Relaxed point defects in Ag2ZnSnTe2Se2 (C2)

Each is one defect in a periodic cell, named by the atoms that it adds and removes. Nearby atoms may have rearranged, and its site needn't be the most stable one. Unless it was free, the lattice is the bulk crystal's, which may come from another functional.

One Ag vacancy (Ag11Se12Sn6Te12Zn6, charge -1), relaxed in r2SCAN+rVV10:
47
Lattice="-4.4611 8.9831 -5.4973 4.4611 8.9831 5.4973 5.19 0 -10.7254" pbc="T T T"
Se 1.543 10.577 -14.398
Ag 2.416 12.035 -12.427
Ag 2.536 6.22 -12.333
Te 0.232 7.607 -11.507
Zn 5.187 3.075 -10.677
Te 3.107 10.602 -10.155
Te 3.102 4.647 -10.139
Ag 0.917 9.102 -9.3
Se -1.153 10.725 -8.924
Se 5.891 7.73 -8.816
Se 5.905 13.754 -8.783
Sn 3.931 0.343 -8.076
Sn 3.905 12.283 -8.077
Sn 3.877 6.308 -8.042
Se 1.847 7.702 -7.271
Se 1.865 13.658 -7.277
Ag -0.38 6.213 -6.865
Ag 6.876 9.114 -6.777
Ag -0.114 11.961 -6.806
Te 4.731 4.592 -6.02
Te 4.645 10.6 -5.982
Te -2.326 7.863 -5.903
Zn 2.607 3.113 -5.364
Zn 2.596 15.082 -5.37
Zn 2.495 9.146 -5.341
Te 0.528 4.644 -4.77
Te 7.564 7.59 -4.602
Te 0.305 10.451 -4.599
Ag 5.378 6.075 -3.796
Ag 5.373 12.125 -3.811
Se 3.315 7.698 -3.462
Se 3.296 13.728 -3.416
Sn 1.284 12.25 -2.726
Sn 1.317 0.283 -2.649
Sn 1.289 6.3 -2.648
Se -0.685 7.84 -2.13
Se -0.674 13.719 -1.891
Se 6.35 10.719 -1.802
Ag 4.265 9.102 -1.456
Te 2.118 4.571 -0.622
Te 2.096 10.619 -0.61
Zn -0.001 9.031 -0.094
Zn 0.109 15.169 -0.029
Te 4.958 7.606 0.759
Ag 2.763 6.082 1.582
Ag 2.785 12.154 1.556
Se 3.751 10.729 3.546

One Sn vacancy (Ag12Se12Sn5Te12Zn6, charge -4), relaxed in r2SCAN+rVV10:
47
Lattice="-4.4611 8.9831 -5.4973 4.4611 8.9831 5.4973 5.19 0 -10.7254" pbc="T T T"
Se 1.288 10.618 -14.213
Ag 2.435 12.088 -12.486
Ag 2.142 6.187 -12.149
Te 0.04 7.822 -11.743
Zn 5.073 9.094 -10.729
Zn 5.283 2.989 -10.563
Zn 5.067 15.186 -10.648
Te 3.128 4.588 -10.14
Te 2.987 10.63 -10.13
Ag 0.826 8.934 -9.436
Se -1.173 10.712 -8.952
Se 5.85 7.751 -8.772
Se 5.933 13.694 -8.8
Sn 3.891 6.223 -8.049
Sn 3.894 12.277 -8.044
Se 1.937 7.752 -7.316
Se 1.855 13.696 -7.289
Ag -0.16 6.138 -6.973
Ag -0.21 12.07 -6.911
Ag 6.954 8.933 -6.649
Te -2.338 7.622 -6.101
Te 4.662 4.581 -5.952
Te 4.798 10.631 -5.956
Zn 2.503 2.987 -5.528
Zn 2.712 9.094 -5.358
Zn 2.72 15.185 -5.439
Te 0.519 4.649 -4.743
Te 0.563 10.541 -4.748
Te 7.746 7.821 -4.343
Ag 5.645 6.183 -3.945
Ag -1.777 9.255 -3.877
Ag 5.366 12.098 -3.607
Se 3.284 13.739 -3.489
Se 3.394 7.694 -3.433
Sn 1.297 0.292 -2.682
Sn 1.299 6.364 -2.682
Sn 1.299 12.292 -2.682
Se -0.796 7.696 -1.932
Se 6.493 10.617 -1.877
Se -0.685 13.741 -1.875
Ag 4.368 9.251 -1.485
Te 2.079 4.649 -0.623
Te 2.032 10.542 -0.613
Te 4.935 7.62 0.74
Ag 2.755 6.137 1.607
Ag 2.811 12.068 1.551
Se 3.768 10.709 3.592

One Sn vacancy (Ag12Se12Sn5Te12Zn6, charge -2), relaxed in r2SCAN+rVV10:
47
Lattice="-4.4611 8.9831 -5.4973 4.4611 8.9831 5.4973 5.19 0 -10.7254" pbc="T T T"
Se 1.197 10.654 -14.196
Ag 2.441 12.046 -12.467
Ag 2.095 6.284 -12.068
Te -0.07 7.877 -11.85
Zn 5.131 9.071 -10.772
Zn 5.231 2.971 -10.624
Zn 5.129 15.167 -10.606
Te 3.038 10.602 -10.152
Te 3.071 4.585 -10.135
Ag 0.876 8.884 -9.492
Se -1.132 10.631 -8.955
Se 5.874 7.734 -8.778
Se 5.945 13.705 -8.714
Sn 3.892 6.235 -8.043
Sn 3.894 12.243 -8.046
Se 1.844 13.706 -7.377
Se 1.909 7.735 -7.309
Ag -0.196 12.087 -6.951
Ag -0.179 6.107 -6.93
Ag 6.912 8.875 -6.595
Te 4.721 4.582 -5.96
Te -2.31 7.65 -6.044
Te 4.751 10.601 -5.94
Zn 2.561 2.97 -5.466
Zn 2.658 15.163 -5.481
Zn 2.656 9.073 -5.317
Te 0.544 4.591 -4.74
Te 0.527 10.584 -4.732
Te 7.857 7.878 -4.234
Ag 5.692 6.281 -4.028
Ag -1.827 9.369 -3.854
Ag 5.349 12.052 -3.632
Se 3.29 13.759 -3.499
Se 3.395 7.686 -3.402
Sn 1.298 0.246 -2.681
Sn 1.298 6.321 -2.682
Sn 1.297 12.329 -2.68
Se -0.797 7.689 -1.965
Se 6.58 10.657 -1.893
Se -0.695 13.761 -1.86
Ag 4.42 9.36 -1.509
Te 2.056 4.594 -0.624
Te 2.069 10.584 -0.63
Te 4.907 7.646 0.686
Ag 2.771 6.107 1.57
Ag 2.797 12.085 1.591
Se 3.727 10.628 3.594

One Sn vacancy (Ag12Se12Sn5Te12Zn6, charge -3, atomic moments summing to 0.7 μB), relaxed in r2SCAN+rVV10:
47
Lattice="-4.4611 8.9831 -5.4973 4.4611 8.9831 5.4973 5.19 0 -10.7254" pbc="T T T"
Se 1.244 10.635 -14.203
Ag 2.441 12.068 -12.473
Ag 2.127 6.219 -12.123
Te -0.003 7.84 -11.791
Zn 5.098 9.088 -10.748
Zn 5.25 2.98 -10.591
Zn 5.093 15.175 -10.641
Te 3.093 4.589 -10.128
Te 3.006 10.617 -10.141
Ag 0.848 8.91 -9.463
Se -1.153 10.673 -8.955
Se 5.863 7.748 -8.775
Se 5.935 13.7 -8.77
Sn 3.893 6.236 -8.044
Sn 3.894 12.258 -8.045
Se 1.923 7.747 -7.312
Se 1.853 13.701 -7.321
Ag -0.169 6.132 -6.944
Ag -0.203 12.076 -6.934
Ag 6.935 8.906 -6.621
Te -2.329 7.644 -6.073
Te 4.695 4.584 -5.965
Te 4.779 10.617 -5.947
Zn 2.539 2.978 -5.498
Zn 2.695 15.175 -5.447
Zn 2.687 9.087 -5.34
Te 0.532 4.617 -4.745
Te 0.547 10.566 -4.741
Te 7.791 7.838 -4.294
Ag 5.66 6.216 -3.972
Ag -1.795 9.312 -3.859
Ag 5.352 12.073 -3.622
Se 3.291 13.751 -3.482
Se 3.391 7.689 -3.42
Sn 1.298 0.271 -2.681
Sn 1.298 6.334 -2.682
Sn 1.299 12.314 -2.68
Se -0.793 7.692 -1.946
Se 6.537 10.636 -1.886
Se -0.694 13.752 -1.881
Ag 4.391 9.305 -1.505
Te 2.067 4.617 -0.62
Te 2.05 10.564 -0.622
Te 4.925 7.64 0.712
Ag 2.763 6.132 1.58
Ag 2.803 12.075 1.572
Se 3.747 10.67 3.595

One Sn vacancy (Ag12Se12Sn5Te12Zn6, charge -1, atomic moments summing to 0.7 μB), relaxed in r2SCAN+rVV10:
47
Lattice="-4.4611 8.9831 -5.4973 4.4611 8.9831 5.4973 5.19 0 -10.7254" pbc="T T T"
Se 1.168 10.641 -14.192
Ag 2.48 12.106 -12.601
Ag 2.042 6.303 -12.013
Te -0.102 7.902 -11.894
Zn 5.133 9.071 -10.777
Zn 5.201 2.96 -10.628
Zn 5.152 15.174 -10.568
Te 3.039 10.626 -10.207
Te 3.041 4.565 -10.124
Ag 0.936 8.827 -9.522
Se -1.107 10.568 -8.969
Se 5.874 7.717 -8.783
Se 5.945 13.696 -8.683
Sn 3.893 6.221 -8.045
Sn 3.894 12.213 -8.046
Se 1.844 13.696 -7.407
Se 1.914 7.717 -7.304
Ag -0.212 12.08 -6.994
Ag -0.201 6.12 -6.9
Ag 6.851 8.824 -6.563
Te 4.747 4.563 -5.97
Te -2.307 7.685 -6.002
Te 4.748 10.626 -5.884
Zn 2.584 2.961 -5.461
Zn 2.637 15.173 -5.521
Zn 2.654 9.073 -5.31
Te 0.548 4.562 -4.748
Te 0.526 10.605 -4.744
Te 7.89 7.902 -4.192
Ag 5.747 6.301 -4.079
Ag -1.811 9.416 -3.8
Ag 5.31 12.107 -3.493
Se 3.278 13.804 -3.494
Se 3.398 7.662 -3.41
Sn 1.298 0.223 -2.682
Sn 1.297 6.298 -2.682
Sn 1.299 12.334 -2.681
Se -0.802 7.665 -1.955
Se 6.613 10.641 -1.896
Se -0.68 13.804 -1.869
Ag 4.406 9.406 -1.562
Te 2.047 4.561 -0.615
Te 2.071 10.603 -0.62
Te 4.903 7.68 0.64
Ag 2.796 6.117 1.537
Ag 2.81 12.078 1.63
Se 3.703 10.567 3.606

One interstitial Se atom (Ag12Se13Sn6Te12Zn6, charge -2), loosely relaxed in r2SCAN+rVV10:
49
Lattice="-4.4611 8.9831 -5.4973 4.4611 8.9831 5.4973 5.19 0 -10.7254" pbc="T T T"
Se 1.48 10.792 -14.246
Ag 2.345 6.033 -12.267
Ag 2.366 12.206 -12.214
Te 0.237 7.598 -11.419
Zn 5.057 3.034 -10.748
Te 3.209 10.457 -10.255
Te 3.063 4.625 -10.043
Ag 1.047 9.073 -9.228
Se -0.915 10.791 -9.05
Se 5.974 7.685 -8.863
Se 5.91 13.63 -8.788
Sn 3.913 6.34 -8.05
Sn 4.007 12.038 -8.118
Sn 4.001 0.284 -8.036
Se 2.19 1.985 -7.391
Se 2.13 13.524 -7.313
Se 1.797 7.602 -7.238
Ag -0.149 12.226 -7.063
Ag 6.948 8.849 -6.729
Ag -0.403 6.099 -6.632
Te 4.719 10.379 -5.995
Te -2.412 7.757 -5.897
Te 4.908 4.995 -5.84
Zn 3.018 3.26 -5.392
Zn 2.501 9.055 -5.383
Zn 2.638 15.024 -5.32
Te 0.655 4.451 -4.757
Te 0.493 10.712 -4.81
Te 7.538 7.498 -4.441
Ag 5.274 12.043 -3.93
Ag -1.568 9.28 -3.711
Se 3.125 7.91 -3.316
Se 3.378 13.704 -3.341
Ag 5.212 6.321 -3.242
Se 1.288 16.503 -3.016
Sn 1.3 6.21 -2.73
Sn 1.33 12.285 -2.682
Se -0.729 7.589 -1.933
Se -0.661 13.712 -1.881
Ag 4.656 9.572 -1.056
Te 1.958 4.44 -0.676
Te 2.143 10.659 -0.589
Te 4.72 6.985 -0.21
Zn 0.138 8.998 -0.119
Zn 0.099 15.115 0.078
Ag 2.733 5.925 1.541
Sn 5.41 9.968 1.694
Ag 2.797 12.093 1.768
Se 3.648 10.598 3.694

One interstitial Se atom (Ag12Se13Sn6Te12Zn6, charge -1, atomic moments summing to 0.7 μB), loosely relaxed in r2SCAN+rVV10:
49
Lattice="-4.4611 8.9831 -5.4973 4.4611 8.9831 5.4973 5.19 0 -10.7254" pbc="T T T"
Se 1.464 10.797 -14.25
Ag 2.305 6.072 -12.243
Ag 2.367 12.237 -12.242
Te 0.214 7.628 -11.404
Zn 5.115 3.058 -10.742
Zn 5.26 15.021 -10.6
Te 3.163 10.483 -10.262
Te 3.085 4.613 -10.076
Ag 0.992 9.127 -9.215
Se -0.976 10.842 -9.065
Se 5.956 7.694 -8.884
Se 5.91 13.586 -8.73
Sn 3.911 6.33 -8.074
Sn 3.995 12.006 -8.104
Sn 3.985 0.284 -8.033
Se 2.165 1.997 -7.396
Se 2.119 13.534 -7.356
Se 1.799 7.608 -7.279
Ag -0.123 12.235 -7.061
Ag 6.97 8.85 -6.761
Ag -0.32 6.054 -6.72
Te 4.71 10.341 -5.997
Te 4.905 5.009 -5.854
Te -2.36 7.613 -5.78
Zn 2.991 3.311 -5.438
Zn 2.502 8.999 -5.378
Zn 2.659 14.987 -5.376
Te 0.634 4.431 -4.769
Te 0.506 10.689 -4.839
Te 7.549 7.504 -4.468
Ag 5.307 12.029 -3.968
Ag -1.578 9.335 -3.713
Se 3.374 13.686 -3.393
Ag 5.221 6.35 -3.257
Se 3.115 7.891 -3.299
Se 1.343 16.525 -2.819
Sn 1.28 6.211 -2.742
Sn 1.327 12.276 -2.715
Se -0.76 7.592 -1.97
Se -0.65 13.718 -1.906
Ag 4.692 9.651 -0.859
Te 2.003 4.479 -0.681
Te 2.11 10.608 -0.635
Te 4.759 7.053 -0.142
Zn 0.068 8.988 -0.126
Ag 2.752 5.987 1.524
Ag 2.771 12.036 1.66
Sn 5.461 9.915 1.864
Se 3.658 10.64 3.668

One interstitial Te atom (Ag12Se12Sn6Te13Zn6, charge -2), loosely relaxed in r2SCAN+rVV10:
49
Lattice="-4.4611 8.9831 -5.4973 4.4611 8.9831 5.4973 5.19 0 -10.7254" pbc="T T T"
Se 1.422 10.615 -14.244
Ag 2.303 6.529 -12.935
Ag 2.296 12.067 -12.264
Te 0.432 7.627 -11.228
Te 3.222 4.313 -11.139
Zn 4.858 15.17 -10.794
Te 3.178 10.575 -10.11
Se -1.228 10.718 -9.059
Te 2.158 5.835 -8.997
Se 6.195 7.602 -8.979
Ag 1.041 9.363 -8.978
Se 5.771 13.7 -9.009
Sn 3.89 12.255 -8.021
Sn 3.85 0.232 -7.869
Sn 4.028 7.194 -7.294
Se 1.929 13.662 -7.194
Ag 0.025 11.83 -7.028
Ag -0.533 5.864 -6.863
Ag 6.886 9.011 -6.934
Se 1.109 7.976 -6.841
Te -2.586 7.52 -6.064
Te 4.626 4.606 -5.989
Te 4.595 10.486 -5.994
Zn 2.531 3.211 -5.414
Zn 2.792 15.016 -5.286
Zn 2.408 9.146 -5.183
Te 0.41 4.602 -4.634
Te 0.287 10.599 -4.576
Te 7.327 7.685 -4.521
Ag 5.709 12.058 -4.038
Ag -1.79 8.853 -3.77
Ag 5.305 5.944 -3.725
Se 3.286 13.468 -3.457
Se 3.313 7.731 -3.361
Sn 1.378 0.168 -2.767
Sn 1.332 6.263 -2.609
Sn 1.122 12.337 -2.635
Se -0.927 13.761 -1.966
Se 6.325 10.817 -1.85
Se -0.586 7.736 -1.741
Ag 4.21 9.295 -1.447
Te 2.28 4.437 -0.73
Te 2.129 10.825 -0.528
Zn 0.187 2.974 0.019
Zn 0.213 9.177 0.138
Te 5.152 7.593 0.554
Ag 3.054 6.039 1.314
Ag 2.744 12.102 1.919
Se 3.87 10.494 3.618

One interstitial Te atom (Ag12Se12Sn6Te13Zn6, charge -1, atomic moments summing to 0.7 μB), loosely relaxed in r2SCAN+rVV10:
49
Lattice="-4.4611 8.9831 -5.4973 4.4611 8.9831 5.4973 5.19 0 -10.7254" pbc="T T T"
Se 1.403 10.677 -14.227
Ag 2.269 6.579 -12.895
Ag 2.348 12.052 -12.21
Te 0.335 7.744 -11.328
Te 3.193 4.269 -11.194
Zn 4.911 15.155 -10.775
Te 3.132 10.52 -10.083
Te 2.177 5.83 -9.14
Se -1.191 10.746 -9.066
Se 5.781 13.693 -8.97
Se 6.168 7.607 -8.941
Ag 1.002 9.285 -8.907
Sn 3.893 12.221 -8.026
Sn 3.816 0.301 -7.944
Sn 4.003 7.089 -7.405
Se 1.94 13.623 -7.171
Ag -0.051 11.875 -6.992
Ag 6.934 8.94 -6.854
Ag -0.552 5.884 -6.803
Se 1.29 7.866 -6.797
Te -2.557 7.582 -6.061
Te 4.68 4.658 -5.988
Te 4.6 10.4 -6.034
Zn 2.549 3.252 -5.429
Zn 2.784 15.053 -5.326
Zn 2.424 9.149 -5.101
Te 0.418 4.582 -4.622
Te 0.313 10.624 -4.574
Te 7.341 7.624 -4.484
Ag 5.58 12.085 -4.101
Ag -1.802 8.939 -3.779
Ag 5.291 5.892 -3.67
Se 3.295 13.542 -3.455
Se 3.337 7.713 -3.315
Sn 1.402 0.187 -2.795
Sn 1.32 6.269 -2.613
Sn 1.178 12.351 -2.61
Se 6.33 10.888 -1.89
Se -0.879 13.751 -1.947
Se -0.608 7.743 -1.779
Ag 4.268 9.325 -1.444
Te 2.229 4.471 -0.689
Te 2.122 10.767 -0.532
Zn 0.165 2.941 -0.019
Zn 0.168 9.145 0.123
Te 5.128 7.6 0.555
Ag 3.058 6.043 1.353
Ag 2.728 12.075 1.868
Se 3.864 10.477 3.581

One interstitial Ag atom (Ag13Se12Sn6Te12Zn6, charge +1), relaxed in r2SCAN+rVV10:
49
Lattice="-4.4611 8.9831 -5.4973 4.4611 8.9831 5.4973 5.19 0 -10.7254" pbc="T T T"
Se 1.425 10.724 -14.302
Ag 2.464 6.134 -12.268
Ag 2.438 12.095 -12.319
Te 0.255 7.63 -11.487
Te 3.046 4.587 -10.101
Te 3.072 10.585 -10.149
Ag 0.82 9.169 -9.322
Se -1.147 10.808 -8.881
Se 5.878 7.721 -8.816
Se 5.967 13.766 -8.809
Sn 3.988 12.278 -8.164
Sn 3.879 6.285 -8.062
Sn 3.863 0.342 -8.036
Se 1.969 13.802 -7.406
Se 1.925 7.813 -7.35
Ag 7.171 8.866 -6.877
Ag -0.017 6.204 -6.832
Ag 0.009 12.092 -6.82
Te -2.345 7.565 -6.187
Te 4.856 10.473 -6.133
Te 4.695 4.595 -6.013
Zn 2.594 3.117 -5.364
Zn 2.598 9.097 -5.364
Ag 2.596 12.022 -5.364
Zn 2.598 15.173 -5.367
Te 0.496 4.6 -4.721
Te 0.338 10.469 -4.599
Te 7.537 7.564 -4.545
Ag 5.211 6.199 -3.902
Ag -1.981 8.859 -3.853
Ag 5.186 12.1 -3.913
Se 3.273 7.813 -3.381
Se 3.226 13.803 -3.325
Sn 1.331 0.342 -2.694
Sn 1.317 6.286 -2.669
Sn 1.21 12.274 -2.567
Se -0.681 7.722 -1.914
Se 6.34 10.81 -1.851
Se -0.768 13.767 -1.922
Ag 4.375 9.169 -1.405
Te 2.149 4.585 -0.632
Te 2.12 10.584 -0.582
Zn 0.003 3.143 0.001
Zn 0.001 9.113 0
Zn 0.001 15.106 -0.001
Te 4.94 7.629 0.757
Ag 2.731 6.131 1.535
Ag 2.76 12.092 1.587
Se 3.771 10.726 3.575

One interstitial Zn atom (Ag12Se12Sn6Te12Zn7, charge +2), relaxed in r2SCAN+rVV10:
49
Lattice="-4.4611 8.9831 -5.4973 4.4611 8.9831 5.4973 5.19 0 -10.7254" pbc="T T T"
Se 1.549 10.788 -14.284
Ag 2.698 5.803 -12.267
Ag 2.528 12.203 -12.284
Te 0.302 7.507 -11.592
Zn 5.207 3.166 -10.69
Zn -1.709 9.069 -10.749
Zn 5.173 9.108 -10.712
Zn 5.182 15.087 -10.729
Te 3.062 10.616 -10.123
Te 3.045 4.491 -9.945
Ag 0.873 9.089 -9.378
Se -1.291 10.684 -8.879
Se 5.914 7.693 -8.837
Se 5.791 13.787 -8.73
Sn 4.055 0.269 -8.249
Sn 3.894 6.309 -8.026
Sn 3.867 12.24 -8.017
Se 1.894 7.77 -7.327
Se 1.866 13.72 -7.323
Ag -0.108 6.152 -6.93
Ag 6.862 9.084 -6.86
Ag -0.051 12.044 -6.837
Te 4.749 4.633 -5.972
Te -2.324 7.558 -6.029
Te 4.699 10.566 -5.968
Zn 2.594 9.096 -5.366
Zn 2.612 3.279 -5.341
Zn 2.629 14.897 -5.345
Te 0.464 4.639 -4.734
Te 7.516 7.575 -4.686
Te 0.485 10.524 -4.675
Ag 5.317 6.146 -3.784
Ag -1.711 9.047 -3.833
Ag 5.295 11.958 -3.705
Se 3.31 7.758 -3.409
Se 3.347 13.683 -3.37
Sn 1.316 6.311 -2.68
Sn 1.316 12.25 -2.668
Sn 1.135 0.292 -2.433
Se -0.639 13.779 -1.983
Se -0.714 7.672 -1.865
Se 6.501 10.574 -1.677
Ag 4.15 9.128 -1.355
Te 2.147 4.532 -0.711
Te 2.068 10.673 -0.505
Te 5.016 7.598 0.837
Ag 2.637 5.962 1.525
Ag 2.685 12.266 1.664
Se 3.645 10.802 3.628

One interstitial Zn atom (Ag12Se12Sn6Te12Zn7, charge +1, atomic moments summing to 0.7 μB), relaxed in r2SCAN+rVV10:
49
Lattice="-4.4611 8.9831 -5.4973 4.4611 8.9831 5.4973 5.19 0 -10.7254" pbc="T T T"
Se 1.534 10.785 -14.3
Ag 2.62 5.873 -12.275
Ag 2.526 12.151 -12.282
Te 0.271 7.523 -11.573
Zn 5.148 3.208 -10.663
Zn -1.77 9.101 -10.711
Zn 5.198 15.064 -10.709
Te 3.116 10.571 -10.141
Te 3.027 4.581 -9.931
Ag 0.863 9.142 -9.373
Se -1.216 10.759 -8.944
Se 5.963 7.722 -8.83
Se 5.813 13.735 -8.741
Sn 4.046 0.268 -8.237
Sn 3.913 6.375 -8.024
Sn 3.894 12.187 -8.028
Se 1.892 7.812 -7.333
Se 1.892 13.651 -7.336
Ag -0.065 6.16 -6.946
Ag 6.844 9.058 -6.782
Ag -0.079 12.043 -6.84
Te 4.796 4.687 -6.006
Te -2.322 7.479 -6.011
Te 4.664 10.543 -5.935
Zn 2.687 3.308 -5.353
Zn 2.606 14.87 -5.374
Zn 2.546 9.106 -5.341
Te 0.497 4.61 -4.769
Te 0.443 10.535 -4.659
Te 7.517 7.531 -4.644
Ag -1.748 9.004 -3.862
Ag 5.298 6.119 -3.741
Ag 5.315 11.99 -3.724
Se 3.275 7.728 -3.43
Se 3.35 13.688 -3.381
Sn 1.296 6.274 -2.686
Sn 1.325 12.254 -2.67
Sn 1.065 0.367 -2.397
Se -0.647 13.749 -1.962
Se -0.701 7.674 -1.863
Se 6.511 10.602 -1.691
Ag 4.218 9.076 -1.395
Te 2.121 4.53 -0.688
Te 2.134 10.652 -0.55
Zn 0.051 9.102 -0.004
Te 5.047 7.526 0.76
Ag 2.686 5.971 1.536
Ag 2.722 12.224 1.625
Se 3.474 10.907 3.726

One interstitial Sn atom (Ag12Se12Sn7Te12Zn6, charge +4), loosely relaxed in r2SCAN+rVV10:
49
Lattice="-4.4611 8.9831 -5.4973 4.4611 8.9831 5.4973 5.19 0 -10.7254" pbc="T T T"
Se 1.481 10.669 -14.369
Ag 2.463 12.05 -12.408
Ag 2.567 6.37 -12.336
Te 0.311 7.702 -11.461
Te 3.071 4.666 -10.243
Te 3.035 10.527 -10.24
Ag 0.765 9.262 -9.275
Se -1.191 10.856 -8.83
Se 6.061 13.861 -8.804
Se 5.733 7.806 -8.707
Sn 4.147 12.251 -8.439
Sn 3.893 0.364 -8.045
Sn 3.828 6.186 -8.047
Se 1.857 7.739 -7.42
Se 2.107 13.737 -7.397
Ag -0.032 6.102 -6.811
Ag 7.157 8.781 -6.811
Ag -0.126 12.178 -6.785
Te -2.328 7.506 -6.273
Te 4.762 10.456 -6.174
Te 4.715 4.514 -6.032
Zn 2.596 3.105 -5.366
Zn 2.596 8.707 -5.365
Sn 2.598 12.089 -5.368
Zn 2.596 15.441 -5.364
Te 0.48 4.516 -4.7
Te 0.434 10.455 -4.56
Te 7.519 7.508 -4.459
Ag 5.224 6.101 -3.921
Ag -1.964 8.779 -3.921
Ag 5.328 12.172 -3.95
Se 3.339 7.74 -3.311
Se 3.093 13.732 -3.336
Sn 1.302 0.366 -2.687
Sn 1.368 6.187 -2.684
Sn 1.049 12.251 -2.297
Se -0.535 7.81 -2.026
Se 6.386 10.853 -1.901
Se -0.866 13.856 -1.923
Ag 4.431 9.26 -1.447
Te 2.124 4.661 -0.491
Te 2.158 10.525 -0.484
Zn 0 3.117 -0.001
Zn -0.001 9.088 -0.001
Zn 0 15.142 -0.001
Te 4.881 7.701 0.736
Ag 2.628 6.359 1.606
Ag 2.731 12.056 1.679
Se 3.713 10.67 3.638

One interstitial Sn atom (Ag12Se12Sn7Te12Zn6, charge +2), relaxed in r2SCAN+rVV10:
49
Lattice="-4.4611 8.9831 -5.4973 4.4611 8.9831 5.4973 5.19 0 -10.7254" pbc="T T T"
Se 1.471 10.73 -14.376
Ag 2.305 12.225 -12.459
Ag 2.65 5.93 -12.312
Te 0.311 7.503 -11.753
Zn 5.168 3.261 -10.66
Zn 5.076 15.079 -10.673
Te 3.271 10.796 -10.278
Te 3.028 4.622 -9.981
Ag 1.786 8.699 -9.706
Sn -0.814 7.929 -8.962
Se -1.34 10.681 -8.889
Se 5.926 7.675 -8.819
Se 5.833 13.74 -8.762
Sn 3.877 0.405 -8.151
Sn 3.948 6.268 -7.967
Sn 3.868 12.274 -8.002
Se 1.905 7.728 -7.27
Se 1.806 13.68 -7.319
Ag -0.223 12.029 -6.955
Ag 6.813 9.093 -6.85
Ag -0.245 6.101 -6.802
Te -2.523 7.68 -6.026
Te 4.673 10.605 -5.965
Te 4.66 4.598 -5.878
Zn 2.526 3.124 -5.374
Zn 2.572 14.918 -5.406
Zn 2.558 9.203 -5.321
Te 0.445 4.599 -4.689
Te 0.443 10.628 -4.726
Te 7.483 7.654 -4.637
Ag -1.658 9.086 -3.851
Ag 5.359 6.176 -3.762
Ag 5.321 12.036 -3.745
Se 3.28 7.744 -3.483
Se 3.282 13.664 -3.391
Sn 1.307 6.322 -2.688
Sn 1.243 12.244 -2.618
Sn 0.937 0.473 -2.502
Se -0.69 7.724 -1.882
Se -0.722 13.727 -1.902
Se 6.324 10.685 -1.754
Ag 4.347 8.976 -1.45
Te 2.114 4.624 -0.651
Te 2.201 10.547 -0.644
Zn 0.084 9.105 0.014
Te 4.965 7.642 0.849
Ag 2.642 12.144 1.486
Ag 2.796 6.057 1.553
Se 3.485 10.948 3.672

One interstitial Sn atom (Ag12Se12Sn7Te12Zn6, charge +3, atomic moments summing to 0.7 μB), relaxed in r2SCAN+rVV10:
49
Lattice="-4.4611 8.9831 -5.4973 4.4611 8.9831 5.4973 5.19 0 -10.7254" pbc="T T T"
Se 1.467 10.675 -14.351
Ag 2.453 12.062 -12.39
Ag 2.509 6.319 -12.315
Te 0.282 7.694 -11.463
Te 3.069 4.637 -10.22
Te 3.055 10.548 -10.223
Ag 0.788 9.251 -9.285
Se 5.78 7.764 -8.757
Se -1.173 10.853 -8.849
Se 6.051 13.851 -8.819
Sn 4.128 12.259 -8.369
Sn 3.848 6.206 -8.074
Sn 3.878 0.37 -8.038
Se 1.887 7.758 -7.411
Se 2.058 13.78 -7.426
Ag -0.011 6.139 -6.799
Ag 7.182 8.762 -6.839
Ag -0.109 12.148 -6.782
Te -2.327 7.53 -6.261
Te 4.837 10.423 -6.174
Te 4.708 4.541 -6.04
Zn 2.596 3.121 -5.364
Zn 2.595 8.805 -5.365
Sn 2.598 12.077 -5.366
Zn 2.596 15.352 -5.363
Te 0.485 4.542 -4.694
Te 0.355 10.423 -4.557
Te 7.521 7.53 -4.471
Ag 5.31 12.149 -3.952
Ag 5.205 6.138 -3.936
Ag -1.988 8.759 -3.892
Se 3.309 7.758 -3.32
Se 3.138 13.777 -3.305
Sn 1.316 0.37 -2.693
Sn 1.348 6.206 -2.658
Sn 1.068 12.258 -2.362
Se -0.581 7.768 -1.974
Se 6.368 10.854 -1.882
Se -0.855 13.849 -1.907
Ag 4.407 9.251 -1.443
Te 2.128 4.631 -0.516
Te 2.139 10.546 -0.505
Zn 0.001 3.112 -0.002
Zn 0.001 9.094 0
Zn 0.002 15.153 0
Te 4.91 7.692 0.734
Ag 2.687 6.309 1.584
Ag 2.74 12.063 1.659
Se 3.729 10.676 3.62

One interstitial Sn atom (Ag12Se12Sn7Te12Zn6, charge +1, atomic moments summing to 0.7 μB), loosely relaxed in r2SCAN+rVV10:
49
Lattice="-4.4611 8.9831 -5.4973 4.4611 8.9831 5.4973 5.19 0 -10.7254" pbc="T T T"
Se 1.482 10.721 -14.343
Ag 2.364 12.196 -12.416
Ag 2.599 5.935 -12.31
Te 0.299 7.502 -11.73
Zn 5.13 15.084 -10.685
Zn 5.203 3.33 -10.567
Te 3.306 10.681 -10.303
Te 3.075 4.722 -9.928
Ag 1.556 8.816 -9.631
Sn -1.084 7.951 -8.925
Se -1.427 10.701 -8.865
Se 6.001 7.683 -8.797
Se 5.869 13.714 -8.795
Sn 3.894 0.358 -8.156
Sn 3.93 12.199 -8.072
Sn 3.955 6.354 -7.915
Se 1.859 13.578 -7.424
Se 1.872 7.761 -7.258
Ag -0.176 11.981 -6.976
Ag -0.285 6.174 -6.774
Ag 6.788 9.132 -6.811
Te -2.589 7.77 -6.09
Te 4.708 4.604 -5.897
Te 4.617 10.61 -5.924
Zn 2.63 14.812 -5.526
Zn 2.602 3.096 -5.381
Zn 2.501 9.186 -5.328
Te 0.498 4.589 -4.742
Te 7.492 7.621 -4.652
Te 0.415 10.63 -4.691
Ag 5.332 6.186 -3.753
Ag -1.669 9.032 -3.85
Ag 5.389 12.088 -3.764
Se 3.261 7.752 -3.47
Se 3.315 13.682 -3.405
Sn 1.324 6.273 -2.691
Sn 1.3 12.238 -2.624
Se -0.667 7.674 -1.887
Se -0.68 13.703 -1.895
Se 6.362 10.691 -1.786
Ag 4.417 8.952 -1.447
Te 2.163 4.606 -0.645
Te 2.25 10.527 -0.646
Zn 0.15 9.047 -0.006
Te 5.094 7.469 0.728
Ag 2.726 12.124 1.482
Ag 2.856 6.048 1.563
Sn 5.079 9.59 2.924
Se 3.25 11.193 3.863
